Relaxed surfaces of Ag2CdSiSSe3 (P1)

Miller indices refer to the conventional cell with roughly a = 6.1 Å, b = 6.1 Å, c = 6.9 Å, alpha = 63.6°, beta = 63.6°, gamma = 90.0°. A slab's termination, or an adsorbate's site, needn't be the most stable one. Unless it was free, the lattice is the bulk crystal's, which may come from another functional.

A (010) slab (6 Ag, 3 Cd, 3 S, 9 Se and 3 Si atoms), relaxed in r2SCAN with the first 10 atoms held:
24
Lattice="6.0176 0 0 2.9667 6.2977 0 0 0 29.5337" pbc="T T F"
Ag 6.049 5.933 11.897
Se 7.81 4.017 12.418
Cd 6.016 2.151 12.933
S 1.249 0.021 13.664
Si 3.05 4.614 14.236
Se 4.441 2.927 14.902
Ag 3.045 0.747 15.237
Se 7.659 5.109 15.971
Ag 6.101 3.167 17.115
Se 1.845 1.251 17.637
Se 4.798 0.424 7.216
S 7.224 2.627 8.285
Cd 6.309 4.967 8.364
Si 6.007 1.029 8.98
Se 4.267 5.596 9.836
Ag 2.904 3.367 9.873
Se 4.639 1.58 10.788
Cd 3.034 5.654 18.093
S 4.29 3.507 18.885
Si 3.091 1.825 19.472
Se 7.262 6.221 20.041
Ag 6.315 3.715 20.218
Ag 6.238 0.986 21.12
Se 2.173 2.456 21.469

A (011) slab (6 Ag, 3 Cd, 3 S, 9 Se and 3 Si atoms), relaxed in r2SCAN with the first 10 atoms held:
24
Lattice="6.0176 0 0 -2.9984 6.3007 0 0 0 29.005" pbc="T T F"
Se 1.474 6.231 11.374
Ag 0.115 1.898 12.416
S 4.3 3.578 13.087
Ag 0.078 5.287 13.367
Se 1.877 1.256 14.295
Si 3.135 3.096 14.82
Se 1.726 4.81 15.381
Cd 0.082 0.637 16.129
Se 4.525 2.702 16.589
Ag 0.168 4.67 17.631
S 3.983 0.789 7.672
Ag 2.923 5.75 8.053
Ag -0.274 2.236 8.633
Se -1.114 4.697 9.092
Si 3.126 0.302 9.56
Se 1.732 2.019 10.178
Cd 3.061 4.171 10.995
S 1.369 0.083 18.241
Ag 3.29 1.634 18.737
Se 2.034 3.984 19.338
Si -2.757 5.842 20.029
Cd -0.113 3.491 20.72
Se 4.815 1.134 20.758
Se -1.453 5.398 21.767
